Relaxed structures: Fm-3m Al(110) on I-4 Zr3Te(110)

4 cells of Al(110) on 1 of Zr3Te(110), with [1-10] along [001]; the film is strained by +1.0% and +0.4% in the plane and −0.4% along its normal. The learned potential PET-MAD placed the film on the substrate, for up to three pairs of terminations. DFT then relaxed up to 6 Å on each side of the interface, with the rest of the substrate held and the rest of the film rigid, and the same atoms of each slab alone.

The interface (Al36Te8Zr24), relaxed in r2SCAN+rVV10:
68
Lattice="5.649 0 0 2.8245 8.0364 0 0 0 40.96" pbc="T T F"
Te 1.093 1.332 6.614
Te 7.21 6 7.162
Zr 3.91 0.934 7.562
Zr 4.361 6.733 7.904
Zr 5.786 3.671 8.182
Zr 2.803 4.289 9.528
Zr 1.526 1.289 9.657
Zr 6.93 7.059 9.988
Te 4.37 1.967 10.191
Te 4.101 6.625 10.747
Zr 5.863 4.206 11.266
Zr 5.724 0.776 12.518
Zr 2.609 2.53 12.601
Zr 2.609 5.507 12.934
Zr 5.724 7.26 13.017
Zr 5.865 3.852 14.256
Te 4.106 1.44 14.826
Te 4.367 6.077 15.345
Zr 1.289 0.984 15.496
Zr 7.184 6.747 15.802
Zr 2.75 3.769 16.01
Zr 5.592 4.275 17.536
Zr 4.368 1.3 17.754
Zr 4.118 7.067 18.087
Te 1.559 1.962 18.196
Te 6.949 6.624 18.749
Zr 3.057 4.196 19.243
Zr 2.829 0.733 20.565
Zr 5.545 2.452 20.625
Zr 5.434 5.466 20.885
Zr 2.825 7.289 21.174
Zr 2.741 3.87 21.999
Al 1.36 1.419 22.95
Al 4.163 1.409 22.985
Al 5.588 3.702 23.279
Al 6.925 6.089 23.291
Al 4.141 6.007 23.392
Al 2.673 3.962 24.734
Al 8.375 7.913 24.697
Al 5.55 7.937 24.768
Al 4.177 1.977 25.939
Al 1.257 1.966 25.976
Al 4.136 5.914 26.117
Al 6.9 5.918 26.085
Al 5.524 3.917 27.428
Al 2.702 3.922 27.472
Al 5.537 8.004 27.478
Al 8.352 7.971 27.472
Al 1.288 1.935 28.856
Al 4.112 1.935 28.856
Al 4.112 5.953 28.856
Al 6.937 5.953 28.856
Al 2.7 3.942 30.287
Al 5.525 3.942 30.287
Al 5.525 7.96 30.287
Al 8.349 7.96 30.287
Al 1.288 1.934 31.648
Al 4.113 1.934 31.648
Al 4.113 5.952 31.648
Al 6.937 5.952 31.648
Al 2.699 3.943 33.113
Al 5.523 3.943 33.113
Al 5.523 7.961 33.113
Al 8.348 7.961 33.113
Al 1.287 1.931 34.411
Al 4.111 1.931 34.411
Al 4.111 5.95 34.411
Al 6.936 5.95 34.411

The strained slab of Fm-3m Al(110) alone (Al36), relaxed in r2SCAN+rVV10:
36
Lattice="5.649 0 0 2.8245 8.0364 0 0 0 25.6" pbc="T T F"
Al 1.294 1.907 7.226
Al 4.119 1.907 7.226
Al 4.119 5.925 7.226
Al 6.943 5.925 7.226
Al 2.707 3.917 8.582
Al 5.531 3.917 8.582
Al 5.531 7.934 8.582
Al 8.356 7.935 8.582
Al 1.295 1.908 9.994
Al 4.119 1.908 9.994
Al 4.119 5.926 9.994
Al 6.944 5.926 9.994
Al 2.707 3.917 11.379
Al 5.531 3.917 11.379
Al 5.531 7.936 11.379
Al 8.356 7.936 11.379
Al 1.295 1.909 12.793
Al 4.119 1.909 12.793
Al 4.119 5.927 12.793
Al 6.944 5.927 12.793
Al 2.707 3.916 14.224
Al 5.532 3.916 14.224
Al 5.532 7.934 14.224
Al 8.356 7.934 14.224
Al 1.295 1.908 15.585
Al 4.119 1.908 15.585
Al 4.119 5.926 15.585
Al 6.944 5.926 15.585
Al 2.705 3.917 17.05
Al 5.53 3.917 17.05
Al 5.53 7.935 17.05
Al 8.354 7.935 17.05
Al 1.293 1.905 18.349
Al 4.118 1.905 18.349
Al 4.118 5.924 18.349
Al 6.942 5.924 18.349

The interface (Al36Te8Zr24), relaxed in r2SCAN+rVV10:
68
Lattice="5.649 0 0 2.8245 8.0364 0 0 0 40.96" pbc="T T F"
Te 4.37 2.056 6.791
Zr 2.596 4.407 6.817
Zr 1.516 1.403 7.005
Zr 7.032 7.237 7.467
Te 4.213 6.648 7.693
Zr 5.861 4.184 8.385
Zr 5.713 0.875 9.577
Zr 2.692 2.586 9.572
Zr 2.622 5.569 10
Zr 5.705 7.304 10.134
Zr 5.865 3.852 11.326
Te 4.106 1.44 11.896
Te 4.367 6.077 12.415
Zr 1.289 0.984 12.566
Zr 7.184 6.747 12.872
Zr 2.75 3.769 13.08
Zr 5.574 4.268 14.632
Zr 4.36 1.29 14.839
Zr 4.114 7.053 15.145
Te 1.543 1.96 15.296
Te 6.931 6.596 15.815
Zr 3.045 4.192 16.377
Zr 2.927 0.785 17.577
Zr 5.428 2.526 17.719
Zr 5.436 5.484 18.05
Zr 2.886 7.183 18.141
Zr 2.974 3.865 19.317
Te 1.263 1.271 19.872
Te 7.06 6.126 20.483
Zr 4.068 0.964 20.593
Zr 5.718 3.644 21.037
Zr 4.203 6.693 21.252
Al 3.056 3.496 22.129
Al 5.422 0.993 23.032
Al 2.574 0.811 23.072
Al 5.08 5.01 23.348
Al 1.178 3.075 24.139
Al 3.795 6.992 24.401
Al 6.713 6.948 24.529
Al 3.912 2.914 24.582
Al 2.432 0.927 25.83
Al 5.309 0.975 25.837
Al 2.47 4.955 25.834
Al 5.298 4.961 25.939
Al 1.044 2.95 27.22
Al 3.862 2.942 27.301
Al 3.863 6.963 27.262
Al 6.686 6.995 27.298
Al 2.44 0.948 28.674
Al 5.265 0.948 28.674
Al 2.44 4.966 28.674
Al 5.265 4.966 28.674
Al 3.853 2.956 30.105
Al 6.677 2.956 30.105
Al 3.853 6.974 30.105
Al 6.677 6.974 30.105
Al 2.441 0.947 31.465
Al 5.265 0.947 31.465
Al 2.441 4.965 31.465
Al 5.265 4.965 31.465
Al 3.851 2.956 32.931
Al 6.676 2.956 32.931
Al 3.851 6.974 32.931
Al 6.676 6.974 32.931
Al 2.439 0.945 34.229
Al 5.264 0.945 34.229
Al 2.439 4.963 34.229
Al 5.264 4.963 34.229
